Relaxed structures: Pnma Ca3SiO(001) on Fd-3m Ge(110)

1 cell of Ca3SiO(001) on 3 of Ge(110), with [100] along [1-1-2]; the film is strained by +4.5% and +4.5% in the plane and −1.8% along its normal. The learned potential PET-MAD placed the film on the substrate, for up to three pairs of terminations. DFT then relaxed up to 6 Å on each side of the interface, with the rest of the substrate held and the rest of the film rigid, and the same atoms of each slab alone.

The interface (42 Ca, 66 Ge, 6 H, 14 O and 14 Si atoms), relaxed in r2SCAN+rVV10:
142
Lattice="4.0008 5.658 0 -8.0016 5.658 0 0 0 60.48" pbc="T T F"
H 0.011 1.942 7.874
H -6 5.136 7.87
H -1.999 5.136 7.87
H 2.002 5.136 7.87
H -3.99 7.6 7.874
H 0.011 7.6 7.874
Ge -3.997 2.852 9.116
Ge 0.004 2.852 9.116
Ge -1.997 4.229 9.116
Ge 2.004 4.229 9.116
Ge -3.997 8.509 9.116
Ge -1.997 9.887 9.116
Ge 0.004 1.418 11.087
Ge -5.998 5.659 11.087
Ge -1.997 5.659 11.087
Ge 2.004 5.659 11.087
Ge -3.997 7.076 11.087
Ge 0.004 7.076 11.087
Ge -3.999 2.829 13.089
Ge 0.002 2.829 13.089
Ge -5.999 4.246 13.089
Ge -1.998 4.246 13.089
Ge 2.003 4.246 13.089
Ge -3.999 8.487 13.089
Ge 0 1.415 15.09
Ge -6.001 5.658 15.09
Ge -2 5.658 15.09
Ge 2 5.658 15.09
Ge -4.001 7.072 15.09
Ge 0 7.072 15.09
Ge -4.001 2.829 17.09
Ge 0 2.829 17.09
Ge -6.001 4.244 17.09
Ge -2 4.244 17.09
Ge 2 4.244 17.09
Ge -4.001 8.487 17.09
Ge 0 1.415 19.091
Ge -6.001 5.658 19.091
Ge -2 5.658 19.091
Ge 2 5.658 19.091
Ge -4.001 7.072 19.091
Ge 0 7.072 19.091
Ge -4.001 2.829 21.091
Ge 0 2.829 21.091
Ge -6.001 4.244 21.091
Ge -2 4.244 21.091
Ge 2 4.244 21.091
Ge -4.001 8.487 21.091
Ge 0 1.415 23.092
Ge -6.001 5.658 23.092
Ge -2 5.658 23.092
Ge 2 5.658 23.092
Ge -4.001 7.072 23.092
Ge 0 7.072 23.092
Ge 2 4.187 25.015
Ge -0.058 2.88 25.061
Ge -5.967 4.252 25.093
Ge 0.026 8.438 25.125
Ge -3.962 8.491 25.054
Ge -2.053 4.319 25.203
Ge -0.015 1.489 27.038
Ge 2.179 5.495 27.038
Ge -6.025 5.739 27.033
Ge -4.071 7.228 27.146
Ge 0.045 7.032 27.179
Ge -2.031 5.669 27.384
Ge -4.561 9.358 28.568
Ge -6.088 4.609 29.175
Ge -0.26 8.43 29.185
Ge -0.499 2.186 29.354
Ge -2.147 4.128 29.543
Ca 0.906 5.655 29.994
Ge 1.763 2.669 30.186
Ca -2.944 7.447 30.434
Ca -3.878 10.63 31.571
Si -1.889 4.983 31.898
O 1.863 6.288 31.951
Ca 0.002 7.88 32.145
O -2.092 9.034 32.074
Si -5.703 7.793 32.322
Ca -0.892 2.015 33.28
Ca -5.048 5.017 33.342
Ca 1.103 4.838 33.43
Ca -3.056 7.935 33.684
Ca -2.047 4.813 34.94
O -0.045 3.462 35.106
Si -4.044 10.589 35.082
O -4.009 6.252 35.15
Si -0.024 7.722 35.209
Ca -6.097 7.636 35.361
Ca 0.842 5.03 36.653
Ca -2.844 7.592 36.681
Ca -1.148 2.198 36.837
Ca -4.849 4.769 36.809
Ca -4.046 10.491 38.147
Si -2.021 4.872 38.327
O 1.952 6.237 38.379
Si -6.081 7.605 38.425
O -2.048 9.067 38.378
Ca -0.055 7.644 38.609
Ca 1.057 4.622 39.92
Ca -3.246 7.707 39.947
Ca -0.941 1.788 40.104
Ca -5.257 4.881 40.078
Ca -2.063 4.805 41.415
O -0.048 3.41 41.646
O -4.049 6.238 41.647
Si -4.08 10.435 41.595
Si -0.025 7.699 41.691
Ca -6.039 7.671 41.876
Ca 0.842 5.03 43.188
Ca -2.844 7.592 43.215
Ca -4.849 4.769 43.344
Ca -1.148 2.198 43.372
Ca -4.046 10.491 44.682
Si -2.021 4.872 44.862
O 1.952 6.237 44.914
O -2.048 9.067 44.913
Si -6.081 7.605 44.96
Ca -0.055 7.644 45.144
Ca 1.057 4.622 46.455
Ca -3.246 7.707 46.482
Ca -0.941 1.788 46.639
Ca -5.257 4.881 46.613
Ca -1.974 4.925 47.997
O -0.051 3.365 48.147
O -4.087 6.224 48.148
Si -4.093 10.421 48.123
Si -0.101 7.58 48.222
Ca -6.052 7.646 48.327
Ca -1.291 1.992 49.622
Ca -4.977 4.584 49.609
Ca 0.834 4.701 50.054
Ca -3.125 7.492 50.065
Ca -4.009 10.537 51.246
Si -2.163 4.67 51.259
Si -6.168 7.5 51.343
O 2.042 6.424 51.419
Ca -0.106 7.57 51.448
O -1.916 9.219 51.414
Ca -4.816 5.175 52.644
Ca -0.802 2.339 52.652

The strained slab of Pnma Ca3SiO(001) alone (42 Ca, 14 O and 14 Si atoms), relaxed in r2SCAN+rVV10:
70
Lattice="4.0008 5.658 0 -8.0016 5.658 0 0 0 35.84" pbc="T T F"
Ca 0.612 4.535 6.904
Ca -3.375 7.36 6.91
O 1.771 6.122 8.137
O -2.266 8.98 8.141
Ca -4.074 10.625 8.123
Si -2.012 5.053 8.222
Ca -0.152 7.681 8.303
Si -6.011 7.887 8.273
Ca -1.011 2.176 9.509
Ca -5.052 5.046 9.495
Ca 1.112 4.922 9.931
Ca -3.168 7.963 9.944
Ca -2.114 4.907 11.238
Si -4.06 10.65 11.33
O -0.117 3.526 11.41
O -4.085 6.326 11.408
Si -0.077 7.789 11.413
Ca -6.183 7.639 11.569
Ca 0.771 5.1 12.93
Ca -2.915 7.662 12.957
Ca -1.219 2.268 13.113
Ca -4.919 4.839 13.086
Ca -4.117 10.561 14.424
Si -2.092 4.941 14.604
O 1.882 6.307 14.655
Si -6.152 7.675 14.701
O -2.119 9.137 14.655
Ca -0.125 7.713 14.885
Ca 0.987 4.691 16.197
Ca -3.316 7.777 16.224
Ca -1.011 1.858 16.38
Ca -5.328 4.951 16.355
Ca -2.133 4.875 17.691
O -0.118 3.479 17.922
O -4.119 6.307 17.924
Si -4.15 10.505 17.871
Si -0.096 7.769 17.967
Ca -6.11 7.741 18.153
Ca 0.771 5.1 19.465
Ca -2.915 7.662 19.492
Ca -1.219 2.268 19.648
Ca -4.919 4.839 19.621
Ca -4.117 10.561 20.958
Si -2.092 4.941 21.139
O 1.882 6.307 21.19
Si -6.152 7.675 21.236
O -2.119 9.137 21.19
Ca -0.125 7.713 21.42
Ca 0.987 4.691 22.732
Ca -3.316 7.777 22.759
Ca -1.011 1.858 22.915
Ca -5.328 4.951 22.89
Ca -2.045 4.995 24.273
O -0.122 3.435 24.423
O -4.157 6.294 24.424
Si -4.163 10.491 24.399
Si -0.172 7.649 24.499
Ca -6.122 7.716 24.603
Ca -1.362 2.062 25.898
Ca -5.047 4.654 25.885
Ca 0.764 4.771 26.331
Ca -3.196 7.562 26.342
Si -2.233 4.74 27.536
Ca -4.079 10.606 27.522
Si -6.238 7.57 27.62
O 1.971 6.494 27.695
Ca -0.177 7.639 27.724
O -1.986 9.289 27.69
Ca -0.873 2.409 28.928
Ca -4.887 5.245 28.92

The interface (42 Ca, 66 Ge, 6 H, 14 O and 14 Si atoms), relaxed in r2SCAN+rVV10:
142
Lattice="4.0008 5.658 0 -8.0016 5.658 0 0 0 60.48" pbc="T T F"
H -6 5.136 7.848
H -1.999 5.136 7.848
H 2.002 5.136 7.848
H 0.011 1.942 7.852
H -3.99 7.6 7.852
H 0.011 7.6 7.852
Ge -3.997 2.852 9.094
Ge 0.004 2.852 9.094
Ge -1.997 4.229 9.093
Ge 2.004 4.229 9.093
Ge -3.997 8.509 9.094
Ge -1.997 9.887 9.093
Ge 0.004 1.418 11.065
Ge -5.998 5.659 11.065
Ge -1.997 5.659 11.065
Ge 2.004 5.659 11.065
Ge -3.997 7.076 11.065
Ge 0.004 7.076 11.065
Ge -3.999 2.829 13.067
Ge 0.002 2.829 13.067
Ge -5.999 4.246 13.067
Ge -1.998 4.246 13.067
Ge 2.003 4.246 13.067
Ge -3.999 8.487 13.067
Ge 0 1.415 15.068
Ge -6.001 5.658 15.068
Ge -2 5.658 15.068
Ge 2 5.658 15.068
Ge -4.001 7.072 15.068
Ge 0 7.072 15.068
Ge -4.001 2.829 17.068
Ge 0 2.829 17.068
Ge -6.001 4.244 17.068
Ge -2 4.244 17.068
Ge 2 4.244 17.068
Ge -4.001 8.487 17.068
Ge 0 1.415 19.069
Ge -6.001 5.658 19.069
Ge -2 5.658 19.069
Ge 2 5.658 19.069
Ge -4.001 7.072 19.069
Ge 0 7.072 19.069
Ge -4.001 2.829 21.069
Ge 0 2.829 21.069
Ge -6.001 4.244 21.069
Ge -2 4.244 21.069
Ge 2 4.244 21.069
Ge -4.001 8.487 21.069
Ge 0 1.415 23.07
Ge -6.001 5.658 23.07
Ge -2 5.658 23.07
Ge 2 5.658 23.07
Ge -4.001 7.072 23.07
Ge 0 7.072 23.07
Ge -3.991 2.862 25.012
Ge -2.03 9.87 25.011
Ge -1.946 4.196 25.051
Ge 1.973 4.295 25.102
Ge -4.041 8.47 25.079
Ge 0.051 2.759 25.176
Ge -1.986 5.57 27.049
Ge -3.97 6.992 27.029
Ge -5.948 5.508 27.066
Ge -0.179 7.227 27.055
Ge 1.975 5.698 27.154
Ge 0.03 1.425 27.348
Ge -1.427 9.077 28.547
Ge -3.844 8.217 29.131
Ge 2.356 4.312 29.165
Ge -1.492 4.872 29.377
Ge 0.191 3.003 29.512
Ca 1.237 6.978 30.025
Ca -6.062 6.166 30.088
Ge -3.677 4.139 30.25
Ca -2.113 7.905 31.562
Si 0.045 2.072 31.875
O 0.404 6.302 31.965
Ca 2.298 4.815 32.108
O -3.824 9.156 32.247
Si -4.167 4.901 32.339
Ca -0.983 4.925 33.047
Ca -4.869 7.634 33.389
Ca 1.029 7.753 33.491
Ca -2.846 10.463 33.67
Ca 0.156 2.215 34.954
O -1.774 3.6 35.093
Si -1.789 7.764 35.092
Si 2.268 5.098 35.239
O -5.843 6.483 35.173
Ca -3.722 5.042 35.327
Ca -4.896 8.088 36.639
Ca -0.58 4.992 36.667
Ca -2.584 2.169 36.796
Ca -6.886 5.256 36.823
Ca -1.782 7.891 38.133
Si 0.243 2.272 38.314
Si -3.817 5.005 38.411
O 0.216 6.467 38.364
O -3.785 9.296 38.365
Ca 2.21 5.044 38.595
Ca -0.982 5.107 39.933
Ca -4.68 7.68 39.907
Ca -2.993 2.281 40.065
Ca -6.678 4.846 40.09
Ca 0.202 2.205 41.401
O -1.784 3.638 41.633
O -5.785 6.468 41.632
Si -1.815 7.835 41.581
Si 2.239 5.099 41.677
Ca -3.775 5.072 41.863
Ca -0.58 4.992 43.202
Ca -4.896 8.088 43.174
Ca -2.584 2.169 43.331
Ca -6.886 5.256 43.358
Ca -1.782 7.891 44.668
Si 0.243 2.272 44.849
Si -3.817 5.005 44.946
O 0.216 6.467 44.899
O -3.785 9.296 44.9
Ca 2.21 5.044 45.13
Ca -4.68 7.68 46.442
Ca -0.982 5.107 46.468
Ca -2.993 2.281 46.6
Ca -6.678 4.846 46.625
Ca 0.207 2.221 47.978
O -1.808 3.644 48.136
O -5.771 6.445 48.126
Si -1.819 7.85 48.137
Si 2.243 5.079 48.201
Ca -3.771 5.061 48.32
Ca -0.584 5.11 49.546
Ca -6.946 5.089 49.63
Ca -4.877 7.851 49.977
Ca -2.629 2.303 50.078
Si 0.245 2.254 51.264
Si -3.788 5.064 51.342
Ca -1.783 7.903 51.299
Ca 2.22 5.032 51.444
O 0.052 6.21 51.42
O -3.605 9.598 51.445
Ca -1.125 4.617 52.599
Ca -6.425 5.549 52.635

The strained slab of Pnma Ca3SiO(001) alone (42 Ca, 14 O and 14 Si atoms), relaxed in r2SCAN+rVV10:
70
Lattice="4.0008 5.658 0 -8.0016 5.658 0 0 0 35.84" pbc="T T F"
Ca -2.597 2.45 6.922
Ca -6.609 5.285 6.928
Si 0.057 1.972 8.203
O 0.271 6.545 8.17
Ca -1.853 7.755 8.182
O -3.705 9.355 8.175
Si -3.968 4.765 8.268
Ca 2.21 5.015 8.346
Ca -0.986 4.809 9.405
Ca -4.923 7.585 9.394
Ca 0.937 7.714 10.007
Ca -2.827 10.366 10.019
Ca 0.174 2.132 11.225
Si -1.899 7.681 11.334
O -1.796 3.546 11.382
Si 2.2 5.005 11.44
O -5.835 6.408 11.383
Ca -3.747 5.075 11.548
Ca -0.598 4.926 12.938
Ca -4.915 8.023 12.911
Ca -2.603 2.103 13.068
Ca -6.905 5.19 13.095
Ca -1.801 7.825 14.405
Si 0.224 2.206 14.585
O 0.197 6.402 14.636
O -3.804 9.23 14.637
Si -3.836 4.939 14.683
Ca 2.191 4.978 14.867
Ca -1.001 5.041 16.205
Ca -4.699 7.614 16.178
Ca -3.012 2.216 16.336
Ca -6.697 4.78 16.362
Ca 0.183 2.139 17.673
O -1.803 3.572 17.905
Si 2.22 5.034 17.949
O -5.804 6.402 17.904
Si -1.834 7.769 17.853
Ca -3.794 5.006 18.134
Ca -4.915 8.023 19.446
Ca -0.598 4.926 19.474
Ca -2.603 2.103 19.602
Ca -6.905 5.19 19.63
Ca -1.801 7.825 20.94
Si 0.224 2.206 21.12
Si -3.836 4.939 21.218
O 0.197 6.402 21.171
O -3.804 9.23 21.172
Ca 2.191 4.978 21.402
Ca -1.001 5.041 22.74
Ca -4.699 7.614 22.713
Ca -3.012 2.216 22.871
Ca -6.697 4.78 22.897
Ca 0.188 2.156 24.25
O -1.827 3.579 24.407
O -5.79 6.379 24.398
Si -1.838 7.784 24.408
Si 2.224 5.013 24.473
Ca -3.79 4.995 24.592
Ca -0.603 5.044 25.818
Ca -6.965 5.023 25.902
Ca -4.896 7.785 26.249
Ca -2.648 2.237 26.35
Si 0.226 2.188 27.535
Si -3.807 4.998 27.613
Ca -1.802 7.837 27.57
Ca 2.201 4.966 27.716
O 0.032 6.144 27.692
O -3.624 9.532 27.717
Ca -1.144 4.551 28.87
Ca -6.444 5.483 28.907

The interface (42 Ca, 66 Ge, 6 H, 14 O and 14 Si atoms), relaxed in r2SCAN+rVV10:
142
Lattice="4.0008 5.658 0 -8.0016 5.658 0 0 0 60.48" pbc="T T F"
H 0.011 1.942 7.845
H -6 5.136 7.841
H -1.999 5.136 7.841
H 2.002 5.136 7.841
H -3.99 7.6 7.845
H 0.011 7.6 7.845
Ge -3.997 2.852 9.087
Ge 0.004 2.852 9.087
Ge -1.997 4.229 9.086
Ge 2.004 4.229 9.086
Ge -3.997 8.509 9.087
Ge -1.997 9.887 9.086
Ge 0.004 1.418 11.058
Ge -5.998 5.659 11.058
Ge -1.997 5.659 11.058
Ge 2.004 5.659 11.058
Ge -3.997 7.076 11.058
Ge 0.004 7.076 11.058
Ge -3.999 2.829 13.06
Ge 0.002 2.829 13.06
Ge -5.999 4.246 13.06
Ge -1.998 4.246 13.06
Ge 2.003 4.246 13.06
Ge -3.999 8.487 13.06
Ge 0 1.415 15.061
Ge -6.001 5.658 15.061
Ge -2 5.658 15.061
Ge 2 5.658 15.061
Ge -4.001 7.072 15.061
Ge 0 7.072 15.061
Ge -4.001 2.829 17.061
Ge 0 2.829 17.061
Ge -6.001 4.244 17.061
Ge -2 4.244 17.061
Ge 2 4.244 17.061
Ge -4.001 8.487 17.061
Ge 0 1.415 19.062
Ge -6.001 5.658 19.062
Ge -2 5.658 19.062
Ge 2 5.658 19.062
Ge -4.001 7.072 19.062
Ge 0 7.072 19.062
Ge -4.001 2.829 21.062
Ge 0 2.829 21.062
Ge -6.001 4.244 21.062
Ge -2 4.244 21.062
Ge 2 4.244 21.062
Ge -4.001 8.487 21.062
Ge 0 1.415 23.063
Ge -6.001 5.658 23.063
Ge -2 5.658 23.063
Ge 2 5.658 23.063
Ge -4.001 7.072 23.063
Ge 0 7.072 23.063
Ge -2.021 4.208 25.049
Ge -6.004 4.252 25.046
Ge 0.013 2.822 25.056
Ge 2.005 4.255 25.107
Ge -4.011 8.501 25.098
Ge -0.028 8.457 25.05
Ge -2.105 5.807 26.949
Ge -0.001 1.379 27.018
Ge -5.957 5.65 27.04
Ge 0.021 7.019 27.016
Ge 2.019 5.605 27.188
Ge -4.07 7.244 27.222
Ge -2.103 3.738 28.172
Ge -0.041 2.94 28.989
Ge -5.762 4.32 29.068
Ge 0.025 8.297 29.147
Ge 1.978 4.379 29.445
Ge -3.736 8.626 29.448
Ca -1.27 5.845 30.087
Ca -6.093 6.971 30.149
Ca -1.276 1.798 31.46
Si -3.377 7.448 31.652
Si 0.984 4.679 31.772
Ca -4.824 4.542 31.919
O -7.218 6.257 31.865
O -2.985 3.278 32.057
Ca -4.196 10.281 32.993
Ca 0.066 7.357 33.227
Ca -6.314 7.51 33.431
Ca -1.862 4.443 33.472
Ca -3.066 7.533 34.747
O -1 6.154 34.941
Si -1.054 1.859 34.97
Si -4.966 4.793 35.029
O -5 8.97 34.958
Ca 1.107 4.794 35.206
Ca -0.106 7.783 36.485
Ca -3.792 10.344 36.513
Ca -5.797 7.521 36.642
Ca -2.096 4.95 36.669
Ca -0.993 1.927 37.979
O -2.997 3.332 38.211
O -6.997 6.162 38.21
Si -2.969 7.624 38.16
Si 0.972 4.699 38.257
Ca -5.003 4.738 38.441
Ca 0.109 7.374 39.753
Ca -4.194 10.459 39.779
Ca -1.889 4.54 39.936
Ca -6.205 7.633 39.911
Ca -3.011 7.557 41.247
Si -1.027 1.871 41.427
Si -4.974 4.794 41.523
O -0.996 6.162 41.478
O -4.997 8.99 41.479
Ca 1.014 4.766 41.709
Ca -0.106 7.783 43.02
Ca -3.792 10.344 43.048
Ca -2.096 4.95 43.204
Ca -5.797 7.521 43.177
Ca -0.993 1.927 44.514
O -2.997 3.332 44.746
O -6.997 6.162 44.745
Si -2.969 7.624 44.695
Si 0.972 4.699 44.792
Ca -5.003 4.738 44.976
Ca 0.109 7.374 46.287
Ca -4.194 10.459 46.314
Ca -6.205 7.633 46.446
Ca -1.889 4.54 46.471
Ca -3.067 7.471 47.836
Si -1.014 1.89 47.917
Si -4.918 4.878 48.027
O -0.968 6.155 47.985
O -5.013 9.02 47.987
Ca 1.025 4.776 48.154
Ca 0.013 7.865 49.342
Ca -3.73 10.496 49.358
Ca -1.867 5 49.992
Ca -5.806 7.771 49.973
Ca -1.024 1.875 51.022
Si -2.842 7.805 51.078
O -3.104 3.225 51.197
Ca -4.947 4.82 51.202
Si 1.132 4.934 51.177
O -7.075 6.028 51.202
Ca -0.192 7.303 52.448
Ca -4.2 10.132 52.454

The strained slab of Pnma Ca3SiO(001) alone (42 Ca, 14 O and 14 Si atoms), relaxed in r2SCAN+rVV10:
70
Lattice="4.0008 5.658 0 -8.0016 5.658 0 0 0 35.84" pbc="T T F"
Ca -1.93 5.073 6.94
Ca -5.917 7.894 6.935
Ca -1.171 1.888 8.195
O -3.025 3.484 8.187
O -7.05 6.331 8.183
Si -3.263 7.418 8.216
Si 0.712 4.551 8.281
Ca -5.114 4.798 8.357
Ca -0.241 7.371 9.408
Ca -4.309 10.256 9.417
Ca -2.149 4.497 10.032
Ca -6.383 7.5 10.019
Ca -3.146 7.579 11.238
Si -1.219 1.812 11.346
O -1.155 6.195 11.396
O -5.118 8.991 11.395
Si -5.122 4.791 11.453
Ca 0.933 4.861 11.561
Ca -0.234 7.809 12.924
Ca -3.92 10.371 12.951
Ca -2.224 4.977 13.107
Ca -5.925 7.548 13.08
Ca -1.121 1.954 14.418
O -3.125 3.359 14.649
O -7.125 6.188 14.649
Si -3.097 7.651 14.598
Si 0.844 4.726 14.696
Ca -5.131 4.765 14.88
Ca -0.019 7.401 16.191
Ca -4.322 10.486 16.218
Ca -6.333 7.66 16.349
Ca -2.017 4.567 16.375
Ca -3.139 7.584 17.686
Si -1.155 1.898 17.866
O -1.124 6.189 17.917
O -5.125 9.017 17.918
Si -5.102 4.82 17.962
Ca 0.886 4.793 18.147
Ca -0.234 7.809 19.459
Ca -3.92 10.371 19.486
Ca -2.224 4.977 19.642
Ca -5.925 7.548 19.615
Ca -1.121 1.954 20.953
Si -3.097 7.651 21.133
O -3.125 3.359 21.184
Si 0.844 4.726 21.231
O -7.125 6.188 21.184
Ca -5.131 4.765 21.414
Ca -0.019 7.401 22.726
Ca -4.322 10.486 22.753
Ca -2.017 4.567 22.909
Ca -6.333 7.66 22.884
Ca -3.195 7.497 24.275
Si -1.142 1.917 24.355
O -1.096 6.181 24.424
O -5.141 9.046 24.426
Si -5.046 4.904 24.466
Ca 0.897 4.803 24.593
Ca -0.115 7.892 25.781
Ca -3.858 10.523 25.796
Ca -1.995 5.026 26.43
Ca -5.934 7.797 26.412
Ca -1.152 1.902 27.461
Si -2.97 7.832 27.516
O -3.232 3.252 27.635
Ca -5.075 4.846 27.64
Si 1.004 4.961 27.616
O -7.203 6.054 27.64
Ca -0.32 7.33 28.887
Ca -4.328 10.158 28.892
